Relaxed structures: CdPtSn2O6

A uniaxial stress strained CdPtSn2O6 along [001]. Positive strain is tensile. Indices refer to the conventional cell of the ordered crystal (Cmmm). The atoms and the rest of the lattice relaxed, so that the only stress is the imposed one.

CdPtSn2O6 (Cmmm), relaxed in TM (VASP):
{"group": "Cmmm", "cell": {"a": 7.533, "b": 10.405, "c": 3.258}, "sites": [["Cd", "2a", 0, 0, 0], ["O", "4j", 0, 0.1646, 0.5], ["O", "8p", 0.2012, 0.3727, 0], ["Pt", "2b", 0, 0.5, 0], ["Sn", "4f", 0.25, 0.25, 0.5]]}

CdPtSn2O6 (Cmmm), relaxed in BLYP (SIESTA):
{"group": "Cmmm", "cell": {"a": 7.705, "b": 10.686, "c": 3.384}, "sites": [["Cd", "2a", 0, 0, 0], ["O", "4j", 0, 0.1585, 0.5], ["O", "8p", 0.197, 0.3725, 0], ["Pt", "2b", 0, 0.5, 0], ["Sn", "4f", 0.25, 0.25, 0.5]]}

CdPtSn2O6 (Cmmm), -1.5% uniaxial strain along [001], relaxed in r2SCAN (our DFT code):
{"group": "Cmmm", "cell": {"a": 7.516, "b": 10.395, "c": 3.198}, "sites": [["Cd", "2a", 0, 0, 0], ["O", "4j", 0, 0.1646, 0.5], ["O", "8p", 0.1988, 0.3716, 0], ["Pt", "2b", 0, 0.5, 0], ["Sn", "4f", 0.25, 0.25, 0.5]]}

CdPtSn2O6 (Cmmm), -1.5% uniaxial strain along [001], relaxed in PBEsol (our DFT code):
{"group": "Cmmm", "cell": {"a": 7.521, "b": 10.379, "c": 3.204}, "sites": [["Cd", "2a", 0, 0, 0], ["O", "4j", 0, 0.163, 0.5], ["O", "8p", 0.1981, 0.3729, 0], ["Pt", "2b", 0, 0.5, 0], ["Sn", "4f", 0.25, 0.25, 0.5]]}

CdPtSn2O6 (Cmmm), -1.5% uniaxial strain along [001], relaxed in TM (VASP):
{"group": "Cmmm", "cell": {"a": 7.558, "b": 10.451, "c": 3.209}, "sites": [["Cd", "2a", 0, 0, 0], ["O", "4j", 0, 0.1656, 0.5], ["O", "8p", 0.201, 0.3736, 0], ["Pt", "2b", 0, 0.5, 0], ["Sn", "4f", 0.25, 0.25, 0.5]]}

CdPtSn2O6 (Cmmm), -1.5% uniaxial strain along [001], relaxed in HSE06 (our DFT code):
{"group": "Cmmm", "cell": {"a": 7.494, "b": 10.369, "c": 3.192}, "sites": [["Cd", "2a", 0, 0, 0], ["O", "4j", 0, 0.1637, 0.5], ["O", "8p", 0.1971, 0.3704, 0], ["Pt", "2b", 0, 0.5, 0], ["Sn", "4f", 0.25, 0.25, 0.5]]}

CdPtSn2O6 (Cmmm), -1.5% uniaxial strain along [001], relaxed in BLYP (SIESTA):
{"group": "Cmmm", "cell": {"a": 7.731, "b": 10.721, "c": 3.333}, "sites": [["Cd", "2a", 0, 0, 0], ["O", "4j", 0, 0.1594, 0.5], ["O", "8p", 0.1967, 0.3731, 0], ["Pt", "2b", 0, 0.5, 0], ["Sn", "4f", 0.25, 0.25, 0.5]]}

CdPtSn2O6 (Cmmm), -0.75% uniaxial strain along [001], relaxed in r2SCAN (our DFT code):
{"group": "Cmmm", "cell": {"a": 7.504, "b": 10.374, "c": 3.222}, "sites": [["Cd", "2a", 0, 0, 0], ["O", "4j", 0, 0.1642, 0.5], ["O", "8p", 0.1989, 0.3713, 0], ["Pt", "2b", 0, 0.5, 0], ["Sn", "4f", 0.25, 0.25, 0.5]]}

CdPtSn2O6 (Cmmm), -0.75% uniaxial strain along [001], relaxed in PBEsol (our DFT code):
{"group": "Cmmm", "cell": {"a": 7.509, "b": 10.357, "c": 3.228}, "sites": [["Cd", "2a", 0, 0, 0], ["O", "4j", 0, 0.1625, 0.5], ["O", "8p", 0.1983, 0.3725, 0], ["Pt", "2b", 0, 0.5, 0], ["Sn", "4f", 0.25, 0.25, 0.5]]}

CdPtSn2O6 (Cmmm), -0.75% uniaxial strain along [001], relaxed in TM (VASP):
{"group": "Cmmm", "cell": {"a": 7.546, "b": 10.427, "c": 3.234}, "sites": [["Cd", "2a", 0, 0, 0], ["O", "4j", 0, 0.1651, 0.5], ["O", "8p", 0.2011, 0.3732, 0], ["Pt", "2b", 0, 0.5, 0], ["Sn", "4f", 0.25, 0.25, 0.5]]}

CdPtSn2O6 (Cmmm), -0.75% uniaxial strain along [001], relaxed in HSE06 (our DFT code):
{"group": "Cmmm", "cell": {"a": 7.481, "b": 10.349, "c": 3.216}, "sites": [["Cd", "2a", 0, 0, 0], ["O", "4j", 0, 0.1634, 0.5], ["O", "8p", 0.1973, 0.3701, 0], ["Pt", "2b", 0, 0.5, 0], ["Sn", "4f", 0.25, 0.25, 0.5]]}

CdPtSn2O6 (Cmmm), -0.75% uniaxial strain along [001], relaxed in BLYP (SIESTA):
{"group": "Cmmm", "cell": {"a": 7.718, "b": 10.703, "c": 3.358}, "sites": [["Cd", "2a", 0, 0, 0], ["O", "4j", 0, 0.159, 0.5], ["O", "8p", 0.1969, 0.3728, 0], ["Pt", "2b", 0, 0.5, 0], ["Sn", "4f", 0.25, 0.25, 0.5]]}

CdPtSn2O6 (Cmmm), +0.75% uniaxial strain along [001], relaxed in r2SCAN (our DFT code):
{"group": "Cmmm", "cell": {"a": 7.478, "b": 10.334, "c": 3.271}, "sites": [["Cd", "2a", 0, 0, 0], ["O", "4j", 0, 0.1635, 0.5], ["O", "8p", 0.1994, 0.3706, 0], ["Pt", "2b", 0, 0.5, 0], ["Sn", "4f", 0.25, 0.25, 0.5]]}

CdPtSn2O6 (Cmmm), +0.75% uniaxial strain along [001], relaxed in PBEsol (our DFT code):
{"group": "Cmmm", "cell": {"a": 7.483, "b": 10.317, "c": 3.277}, "sites": [["Cd", "2a", 0, 0, 0], ["O", "4j", 0, 0.1617, 0.5], ["O", "8p", 0.1986, 0.3718, 0], ["Pt", "2b", 0, 0.5, 0], ["Sn", "4f", 0.25, 0.25, 0.5]]}

CdPtSn2O6 (Cmmm), +0.75% uniaxial strain along [001], relaxed in TM (VASP):
{"group": "Cmmm", "cell": {"a": 7.521, "b": 10.384, "c": 3.283}, "sites": [["Cd", "2a", 0, 0, 0], ["O", "4j", 0, 0.1641, 0.5], ["O", "8p", 0.2014, 0.3724, 0], ["Pt", "2b", 0, 0.5, 0], ["Sn", "4f", 0.25, 0.25, 0.5]]}

CdPtSn2O6 (Cmmm), +0.75% uniaxial strain along [001], relaxed in HSE06 (our DFT code):
{"group": "Cmmm", "cell": {"a": 7.455, "b": 10.312, "c": 3.265}, "sites": [["Cd", "2a", 0, 0, 0], ["O", "4j", 0, 0.1628, 0.5], ["O", "8p", 0.1978, 0.3696, 0], ["Pt", "2b", 0, 0.5, 0], ["Sn", "4f", 0.25, 0.25, 0.5]]}

CdPtSn2O6 (Cmmm), +0.75% uniaxial strain along [001], relaxed in BLYP (SIESTA):
{"group": "Cmmm", "cell": {"a": 7.692, "b": 10.67, "c": 3.409}, "sites": [["Cd", "2a", 0, 0, 0], ["O", "4j", 0, 0.1581, 0.5], ["O", "8p", 0.1972, 0.3722, 0], ["Pt", "2b", 0, 0.5, 0], ["Sn", "4f", 0.25, 0.25, 0.5]]}

CdPtSn2O6 (Cmmm), +1.5% uniaxial strain along [001], relaxed in r2SCAN (our DFT code):
{"group": "Cmmm", "cell": {"a": 7.464, "b": 10.316, "c": 3.295}, "sites": [["Cd", "2a", 0, 0, 0], ["O", "4j", 0, 0.1632, 0.5], ["O", "8p", 0.1997, 0.3704, 0], ["Pt", "2b", 0, 0.5, 0], ["Sn", "4f", 0.25, 0.25, 0.5]]}

CdPtSn2O6 (Cmmm), +1.5% uniaxial strain along [001], relaxed in PBEsol (our DFT code):
{"group": "Cmmm", "cell": {"a": 7.47, "b": 10.297, "c": 3.302}, "sites": [["Cd", "2a", 0, 0, 0], ["O", "4j", 0, 0.1613, 0.5], ["O", "8p", 0.1988, 0.3715, 0], ["Pt", "2b", 0, 0.5, 0], ["Sn", "4f", 0.25, 0.25, 0.5]]}

CdPtSn2O6 (Cmmm), +1.5% uniaxial strain along [001], relaxed in TM (VASP):
{"group": "Cmmm", "cell": {"a": 7.507, "b": 10.366, "c": 3.307}, "sites": [["Cd", "2a", 0, 0, 0], ["O", "4j", 0, 0.1636, 0.5], ["O", "8p", 0.2015, 0.372, 0], ["Pt", "2b", 0, 0.5, 0], ["Sn", "4f", 0.25, 0.25, 0.5]]}

CdPtSn2O6 (Cmmm), +1.5% uniaxial strain along [001], relaxed in HSE06 (our DFT code):
{"group": "Cmmm", "cell": {"a": 7.441, "b": 10.294, "c": 3.289}, "sites": [["Cd", "2a", 0, 0, 0], ["O", "4j", 0, 0.1626, 0.5], ["O", "8p", 0.1981, 0.3694, 0], ["Pt", "2b", 0, 0.5, 0], ["Sn", "4f", 0.25, 0.25, 0.5]]}

CdPtSn2O6 (Cmmm), +1.5% uniaxial strain along [001], relaxed in BLYP (SIESTA):
{"group": "Cmmm", "cell": {"a": 7.679, "b": 10.655, "c": 3.434}, "sites": [["Cd", "2a", 0, 0, 0], ["O", "4j", 0, 0.1577, 0.5], ["O", "8p", 0.1973, 0.3719, 0], ["Pt", "2b", 0, 0.5, 0], ["Sn", "4f", 0.25, 0.25, 0.5]]}

CdPtSn2O6 (Cmmm), +1.5% uniaxial strain along [001], other dimensions held, relaxed in r2SCAN (our DFT code):
{"group": "Cmmm", "cell": {"a": 7.491, "b": 10.354, "c": 3.295}, "sites": [["Cd", "2a", 0, 0, 0], ["O", "4j", 0, 0.1632, 0.5], ["O", "8p", 0.199, 0.3702, 0], ["Pt", "2b", 0, 0.5, 0], ["Sn", "4f", 0.25, 0.25, 0.5]]}

CdPtSn2O6 (Cmmm), +1.5% uniaxial strain along [001], other dimensions held, relaxed in PBEsol (our DFT code):
{"group": "Cmmm", "cell": {"a": 7.496, "b": 10.337, "c": 3.302}, "sites": [["Cd", "2a", 0, 0, 0], ["O", "4j", 0, 0.1613, 0.5], ["O", "8p", 0.1982, 0.3714, 0], ["Pt", "2b", 0, 0.5, 0], ["Sn", "4f", 0.25, 0.25, 0.5]]}

CdPtSn2O6 (Cmmm), +1.5% uniaxial strain along [001], other dimensions held, relaxed in TM (VASP):
{"group": "Cmmm", "cell": {"a": 7.533, "b": 10.405, "c": 3.307}, "sites": [["Cd", "2a", 0, 0, 0], ["O", "4j", 0, 0.1637, 0.5], ["O", "8p", 0.2009, 0.3719, 0], ["Pt", "2b", 0, 0.5, 0], ["Sn", "4f", 0.25, 0.25, 0.5]]}

CdPtSn2O6 (Cmmm), +1.5% uniaxial strain along [001], other dimensions held, relaxed in HSE06 (our DFT code):
{"group": "Cmmm", "cell": {"a": 7.467, "b": 10.33, "c": 3.289}, "sites": [["Cd", "2a", 0, 0, 0], ["O", "4j", 0, 0.1626, 0.5], ["O", "8p", 0.1975, 0.3692, 0], ["Pt", "2b", 0, 0.5, 0], ["Sn", "4f", 0.25, 0.25, 0.5]]}

CdPtSn2O6 (Cmmm), +1.5% uniaxial strain along [001], other dimensions held, relaxed in BLYP (SIESTA):
{"group": "Cmmm", "cell": {"a": 7.705, "b": 10.686, "c": 3.434}, "sites": [["Cd", "2a", 0, 0, 0], ["O", "4j", 0, 0.1577, 0.5], ["O", "8p", 0.1969, 0.3719, 0], ["Pt", "2b", 0, 0.5, 0], ["Sn", "4f", 0.25, 0.25, 0.5]]}
